Relaxed structures: R-3m Sb2Te3(0001) on P21/m HfS3(001)

5 cells of Sb2Te3(0001) on 4 of HfS3(001), with [10-10] along [010]; the film is strained by −3.2% and −4.8% in the plane and +4.2% along its normal. The learned potential PET-MAD placed the film on the substrate, for up to three pairs of terminations. DFT then relaxed up to 6 Å on each side of the interface, with the rest of the substrate held and the rest of the film rigid, and the same atoms of each slab alone.

The interface (24 Hf, 72 S, 30 Sb and 45 Te atoms), relaxed in r2SCAN+rVV10:
171
Lattice="-7.1818 0 0 -3.5909 -10.1914 0 0 0 71.68" pbc="T T F"
S -6.282 -5.255 7.743
S -2.692 -5.255 7.743
S -6.282 -0.159 7.743
S -2.692 -0.159 7.743
S -9.88 -8.275 7.753
S -6.289 -8.275 7.753
S -6.289 -3.179 7.753
S -2.698 -3.179 7.753
Hf -8.081 -9.314 9.302
Hf -4.49 -9.314 9.302
Hf -8.081 -4.219 9.302
Hf -4.49 -4.219 9.302
S -8.081 -6.766 10.203
S -4.49 -6.766 10.203
S -4.49 -1.671 10.203
S -0.899 -1.671 10.203
S -9.876 -9.317 11.15
S -6.285 -9.317 11.15
S -6.285 -4.221 11.15
S -2.694 -4.221 11.15
Hf -6.284 -6.768 12.047
Hf -2.693 -6.768 12.047
Hf -6.284 -1.672 12.047
Hf -2.693 -1.672 12.047
S -8.079 -7.812 13.593
S -4.489 -7.812 13.593
S -8.079 -5.739 13.608
S -4.489 -5.739 13.608
S -8.079 -2.716 13.593
S -4.489 -2.716 13.593
S -4.489 -0.643 13.608
S -0.898 -0.643 13.608
S -9.875 -9.167 16.651
S -6.284 -9.167 16.651
S -6.284 -7.094 16.666
S -2.693 -7.094 16.666
S -6.284 -4.071 16.651
S -2.693 -4.071 16.651
S -6.284 -1.998 16.666
S -2.693 -1.998 16.666
Hf -8.079 -8.138 18.211
Hf -4.489 -8.138 18.211
Hf -8.079 -3.042 18.211
Hf -4.489 -3.042 18.211
S -8.079 -5.589 19.113
S -4.489 -5.589 19.113
S -4.489 -0.493 19.113
S -0.898 -0.493 19.113
S -9.875 -8.138 20.065
S -6.284 -8.138 20.065
S -6.284 -3.043 20.065
S -2.693 -3.043 20.065
Hf -6.284 -5.589 20.966
Hf -2.693 -5.589 20.966
Hf -6.284 -0.494 20.966
Hf -2.693 -0.494 20.966
S -8.079 -9.656 22.527
S -4.489 -9.656 22.527
S -8.08 -6.633 22.511
S -4.489 -6.633 22.511
S -8.079 -4.561 22.527
S -4.489 -4.561 22.527
S -4.489 -1.538 22.511
S -0.898 -1.538 22.511
S -9.875 -7.988 25.569
S -6.284 -7.988 25.569
S -6.284 -5.915 25.585
S -2.693 -5.915 25.585
S -6.284 -2.892 25.569
S -2.693 -2.892 25.569
S -6.284 -0.819 25.585
S -2.693 -0.819 25.585
Hf -8.079 -6.959 27.13
Hf -4.489 -6.959 27.13
Hf -4.489 -1.863 27.13
Hf -0.898 -1.863 27.13
S -8.08 -9.507 28.033
S -4.488 -9.506 28.033
S -8.077 -4.411 28.033
S -4.491 -4.41 28.033
S -6.284 -6.96 28.987
S -2.693 -6.958 28.987
S -6.284 -1.863 28.987
S -2.693 -1.864 28.987
Hf -9.875 -9.502 29.886
Hf -6.284 -9.512 29.884
Hf -6.284 -4.412 29.888
Hf -2.693 -4.409 29.882
S -8.07 -8.467 31.444
S -4.5 -8.467 31.444
S -8.085 -5.451 31.444
S -4.48 -5.451 31.444
S -8.081 -3.371 31.445
S -4.487 -3.372 31.445
S -4.496 -0.355 31.444
S -0.888 -0.355 31.444
Te -9.88 -8.306 34.712
Te -6.286 -6.283 34.698
Te -2.686 -4.236 34.718
Te -6.282 -2.186 34.69
Te -2.694 -0.154 34.716
Sb -5.066 -8.306 36.471
Sb -8.652 -6.272 36.47
Sb -5.072 -4.231 36.452
Sb -1.468 -2.192 36.465
Sb -5.069 -0.156 36.464
Te -7.451 -8.311 38.529
Te -3.86 -6.264 38.522
Te -7.449 -4.231 38.522
Te -3.859 -2.196 38.517
Te -0.269 -0.153 38.527
Sb -9.82 -8.303 40.567
Sb -6.229 -6.265 40.567
Sb -2.638 -4.227 40.567
Sb -6.229 -2.189 40.567
Sb -2.638 -0.15 40.567
Te -5.027 -8.306 42.34
Te -8.618 -6.268 42.34
Te -5.027 -4.23 42.34
Te -1.437 -2.192 42.34
Te -5.027 -0.153 42.34
Te -7.453 -8.305 45.491
Te -3.862 -6.266 45.491
Te -7.453 -4.228 45.491
Te -3.862 -2.19 45.491
Te -0.271 -0.152 45.491
Sb -9.836 -8.306 47.26
Sb -6.245 -6.268 47.26
Sb -2.655 -4.229 47.26
Sb -6.245 -2.191 47.26
Sb -2.655 -0.153 47.26
Te -5.042 -8.306 49.32
Te -8.633 -6.268 49.32
Te -5.042 -4.23 49.32
Te -1.451 -2.192 49.32
Te -5.042 -0.153 49.32
Sb -7.426 -8.303 51.378
Sb -3.835 -6.265 51.378
Sb -7.426 -4.227 51.378
Sb -3.835 -2.189 51.378
Sb -0.244 -0.15 51.378
Te -9.815 -8.306 53.151
Te -6.224 -6.268 53.151
Te -2.634 -4.23 53.151
Te -6.224 -2.192 53.151
Te -2.634 -0.153 53.151
Te -5.059 -8.305 56.302
Te -8.65 -6.266 56.302
Te -5.059 -4.228 56.302
Te -1.468 -2.19 56.302
Te -5.059 -0.152 56.302
Sb -7.442 -8.306 58.071
Sb -3.852 -6.268 58.071
Sb -7.442 -4.229 58.071
Sb -3.852 -2.191 58.071
Sb -0.261 -0.153 58.071
Te -9.814 -8.306 60.12
Te -6.224 -6.268 60.12
Te -2.633 -4.23 60.12
Te -6.224 -2.192 60.12
Te -2.633 -0.153 60.12
Sb -5.004 -8.302 62.179
Sb -8.595 -6.264 62.179
Sb -5.004 -4.225 62.179
Sb -1.413 -2.187 62.179
Sb -5.004 -0.149 62.179
Te -7.392 -8.308 63.949
Te -3.801 -6.269 63.949
Te -7.392 -4.231 63.949
Te -3.801 -2.193 63.949
Te -0.21 -0.155 63.949

The strained slab of R-3m Sb2Te3(0001) alone (30 Sb and 45 Te atoms), relaxed in r2SCAN+rVV10:
75
Lattice="-7.1818 0 0 -3.5909 -10.1914 0 0 0 43.2" pbc="T T F"
Te -9.876 -8.31 6.974
Te -6.285 -6.272 6.974
Te -2.694 -4.233 6.974
Te -6.285 -2.195 6.974
Te -2.694 -0.157 6.974
Sb -5.07 -8.31 8.739
Sb -8.661 -6.271 8.739
Sb -5.07 -4.233 8.739
Sb -1.479 -2.195 8.739
Sb -5.07 -0.157 8.739
Te -7.451 -8.309 10.795
Te -3.861 -6.27 10.795
Te -7.451 -4.232 10.795
Te -3.861 -2.194 10.795
Te -0.27 -0.155 10.795
Sb -9.824 -8.306 12.845
Sb -6.233 -6.268 12.845
Sb -2.642 -4.23 12.845
Sb -6.233 -2.192 12.845
Sb -2.642 -0.153 12.845
Te -5.031 -8.309 14.617
Te -8.622 -6.271 14.617
Te -5.031 -4.233 14.617
Te -1.44 -2.195 14.617
Te -5.031 -0.156 14.617
Te -7.457 -8.308 17.769
Te -3.866 -6.269 17.769
Te -7.457 -4.231 17.769
Te -3.866 -2.193 17.769
Te -0.275 -0.154 17.769
Sb -9.84 -8.309 19.538
Sb -6.249 -6.27 19.538
Sb -2.658 -4.232 19.538
Sb -6.249 -2.194 19.538
Sb -2.658 -0.156 19.538
Te -5.046 -8.309 21.598
Te -8.637 -6.271 21.598
Te -5.046 -4.233 21.598
Te -1.455 -2.194 21.598
Te -5.046 -0.156 21.598
Sb -7.43 -8.306 23.656
Sb -3.839 -6.268 23.656
Sb -7.43 -4.23 23.656
Sb -3.839 -2.192 23.656
Sb -0.248 -0.153 23.656
Te -9.819 -8.309 25.428
Te -6.228 -6.271 25.428
Te -2.637 -4.233 25.428
Te -6.228 -2.195 25.428
Te -2.637 -0.156 25.428
Te -5.063 -8.308 28.58
Te -8.653 -6.269 28.58
Te -5.063 -4.231 28.58
Te -1.472 -2.193 28.58
Te -5.063 -0.154 28.58
Sb -7.446 -8.309 30.349
Sb -3.855 -6.27 30.349
Sb -7.446 -4.232 30.349
Sb -3.855 -2.194 30.349
Sb -0.264 -0.156 30.349
Te -9.818 -8.309 32.398
Te -6.227 -6.271 32.398
Te -2.636 -4.233 32.398
Te -6.227 -2.195 32.398
Te -2.636 -0.156 32.398
Sb -5.008 -8.305 34.457
Sb -8.599 -6.266 34.457
Sb -5.008 -4.228 34.457
Sb -1.417 -2.19 34.457
Sb -5.008 -0.152 34.457
Te -7.395 -8.311 36.226
Te -3.805 -6.272 36.226
Te -7.395 -4.234 36.226
Te -3.805 -2.196 36.226
Te -0.214 -0.158 36.226
